Relaxed crystal structures

LiCa3GdPd11O16 (Cm), relaxed in r2SCAN:
{"group": "Cm", "cell": {"a": 11.459, "b": 11.536, "c": 8.14, "beta": 134.85}, "sites": [["Gd", "2a", 0.009, 0, 0.0098], ["Ca", "2a", 0.4995, 0, -0.0078], ["Ca", "4b", 0.4967, 0.2456, 0.5008], ["Li", "2a", 0.3804, 0, 0.508], ["Pd", "2a", 0.624, 0, 0.4996], ["Pd", "2a", 0.8743, 0, 0.4982], ["Pd", "2a", 0.1267, 0, 0.5022], ["Pd", "4b", 0.2503, 0.1257, 0.0009], ["Pd", "4b", 0.7478, 0.1261, -0.0007], ["Pd", "4b", 0.1249, 0.2502, 0.2488], ["Pd", "4b", 0.377, 0.2491, 0.7521], ["O", "4b", 0.2462, 0.123, 0.2466], ["O", "4b", 0.5003, 0.1255, 0.2531], ["O", "4b", 0.7509, 0.1255, 0.2512], ["O", "4b", 0.0007, 0.1224, 0.2469], ["O", "4b", 0.5, 0.1256, 0.7498], ["O", "4b", 0.7524, 0.1232, 0.7529], ["O", "4b", -0.0001, 0.1231, 0.7528], ["O", "4b", 0.2503, 0.1249, 0.75]]}

Ca3GdAgPd11O16 (Cm), relaxed in r2SCAN:
{"group": "Cm", "cell": {"a": 11.469, "b": 11.664, "c": 8.187, "beta": 134.5}, "sites": [["Gd", "2a", 0.0017, 0, 0.0014], ["Ca", "2a", 0.5008, 0, 0], ["Ca", "4b", 0.499, 0.2494, 0.5008], ["Ag", "2a", 0.3777, 0, 0.5042], ["Pd", "2a", 0.6221, 0, 0.4993], ["Pd", "2a", 0.874, 0, 0.4985], ["Pd", "2a", 0.1283, 0, 0.5024], ["Pd", "4b", 0.2481, 0.1266, -0.0048], ["Pd", "4b", 0.7521, 0.1271, 0.0059], ["Pd", "4b", 0.1227, 0.2528, 0.2467], ["Pd", "4b", 0.3768, 0.2521, 0.7544], ["O", "4b", 0.2378, 0.1297, 0.2308], ["O", "4b", 0.4985, 0.1247, 0.2527], ["O", "4b", 0.7523, 0.1246, 0.2543], ["O", "4b", 0.0029, 0.1222, 0.2482], ["O", "4b", 0.5076, 0.1332, 0.765], ["O", "4b", 0.7512, 0.1221, 0.7535], ["O", "4b", -0.0016, 0.1215, 0.751], ["O", "4b", 0.2507, 0.125, 0.7484]]}

Ca3GdCuPd11O16 (Cm), relaxed in r2SCAN:
{"group": "Cm", "cell": {"a": 11.489, "b": 11.55, "c": 8.146, "beta": 134.87}, "sites": [["Gd", "2a", 0.003, 0, 0.0036], ["Ca", "2a", 0.5, 0, -0.0019], ["Ca", "4b", 0.4989, 0.2486, 0.5007], ["Cu", "2a", 0.3772, 0, 0.504], ["Pd", "2a", 0.6226, 0, 0.4994], ["Pd", "2a", 0.8743, 0, 0.4988], ["Pd", "2a", 0.1278, 0, 0.5022], ["Pd", "4b", 0.2508, 0.1251, 0.0019], ["Pd", "4b", 0.7478, 0.1253, -0.0009], ["Pd", "4b", 0.1255, 0.25, 0.2503], ["Pd", "4b", 0.3759, 0.2486, 0.7508], ["O", "4b", 0.2488, 0.121, 0.2517], ["O", "4b", 0.5001, 0.1254, 0.2521], ["O", "4b", 0.7507, 0.1256, 0.2512], ["O", "4b", 0.0004, 0.1229, 0.2471], ["O", "4b", 0.4978, 0.1232, 0.7454], ["O", "4b", 0.7531, 0.1232, 0.7537], ["O", "4b", 0.0001, 0.1232, 0.754], ["O", "4b", 0.2497, 0.1252, 0.7498]]}

NaCa3GdPd11O16 (Cm), relaxed in r2SCAN:
{"group": "Cm", "cell": {"a": 11.464, "b": 11.629, "c": 8.174, "beta": 134.57}, "sites": [["Gd", "2a", 0.0049, 0, 0.0044], ["Ca", "2a", 0.5009, 0, -0.0033], ["Ca", "4b", 0.4977, 0.2482, 0.5015], ["Na", "2a", 0.3808, 0, 0.5054], ["Pd", "2a", 0.624, 0, 0.4995], ["Pd", "2a", 0.8739, 0, 0.4981], ["Pd", "2a", 0.1271, 0, 0.5026], ["Pd", "4b", 0.2484, 0.1265, -0.0032], ["Pd", "4b", 0.7507, 0.1274, 0.0045], ["Pd", "4b", 0.1227, 0.252, 0.2466], ["Pd", "4b", 0.3776, 0.2516, 0.7548], ["O", "4b", 0.2375, 0.1283, 0.2318], ["O", "4b", 0.499, 0.1256, 0.255], ["O", "4b", 0.7518, 0.1251, 0.2536], ["O", "4b", 0.0022, 0.1215, 0.2473], ["O", "4b", 0.5069, 0.1328, 0.7636], ["O", "4b", 0.7504, 0.1228, 0.7523], ["O", "4b", -0.0013, 0.1218, 0.7509], ["O", "4b", 0.2519, 0.1243, 0.7502]]}

LiCa4FePd10O16 (I-42m), relaxed in r2SCAN:
{"group": "I-42m", "cell": {"a": 8.122, "c": 11.404}, "sites": [["Fe", "2a", 0, 0, 0], ["Li", "2b", 0, 0, 0.5], ["Pd", "4e", 0, 0, 0.2488], ["Pd", "16j", 0.1237, 0.3754, 0.1231], ["Ca", "8i", 0.2558, 0.2558, 0.8771], ["O", "8f", 0.2409, 0, 0], ["O", "8g", 0.2503, 0, 0.5], ["O", "16j", 0.2497, -0.0001, 0.2506]]}

LiCa3GdPd11O16 (Cm), relaxed in r2SCANh:
{"group": "Cm", "cell": {"a": 11.395, "b": 11.512, "c": 8.111, "beta": 134.79}, "sites": [["Gd", "2a", 0.0087, 0, 0.0094], ["Ca", "2a", 0.4996, 0, -0.0076], ["Ca", "4b", 0.4969, 0.2456, 0.5006], ["Li", "2a", 0.3809, 0, 0.5089], ["Pd", "2a", 0.6227, 0, 0.4995], ["Pd", "2a", 0.8743, 0, 0.4982], ["Pd", "2a", 0.1282, 0, 0.5024], ["Pd", "4b", 0.25, 0.1256, 0.0003], ["Pd", "4b", 0.748, 0.1259, -0.0002], ["Pd", "4b", 0.1253, 0.2504, 0.2493], ["Pd", "4b", 0.3769, 0.2492, 0.7514], ["O", "4b", 0.2457, 0.1236, 0.2452], ["O", "4b", 0.5001, 0.1251, 0.2531], ["O", "4b", 0.7512, 0.1251, 0.2518], ["O", "4b", 0.0018, 0.1223, 0.2477], ["O", "4b", 0.5005, 0.1261, 0.7506], ["O", "4b", 0.7519, 0.1229, 0.7526], ["O", "4b", -0.0005, 0.1227, 0.752], ["O", "4b", 0.2503, 0.1247, 0.7492]]}

Ca3GdPd11AuO16 (Cm), relaxed in r2SCAN:
{"group": "Cm", "cell": {"a": 11.538, "b": 11.651, "c": 8.198, "beta": 134.7}, "sites": [["Gd", "2a", -0.0029, 0, -0.0032], ["Ca", "2a", 0.5008, 0, 0.004], ["Ca", "4b", 0.5006, 0.2517, 0.5005], ["Au", "2a", 0.3766, 0, 0.5032], ["Pd", "2a", 0.6228, 0, 0.4989], ["Pd", "2a", 0.8742, 0, 0.4991], ["Pd", "2a", 0.1267, 0, 0.502], ["Pd", "4b", 0.249, 0.1259, -0.003], ["Pd", "4b", 0.7514, 0.1262, 0.0044], ["Pd", "4b", 0.1233, 0.2522, 0.2482], ["Pd", "4b", 0.3757, 0.2512, 0.753], ["O", "4b", 0.2412, 0.1275, 0.2372], ["O", "4b", 0.4986, 0.1249, 0.2513], ["O", "4b", 0.7517, 0.1248, 0.2534], ["O", "4b", 0.0016, 0.1227, 0.2475], ["O", "4b", 0.5048, 0.1303, 0.7597], ["O", "4b", 0.7524, 0.1224, 0.7543], ["O", "4b", -0.001, 0.122, 0.7529], ["O", "4b", 0.2495, 0.1254, 0.7485]]}
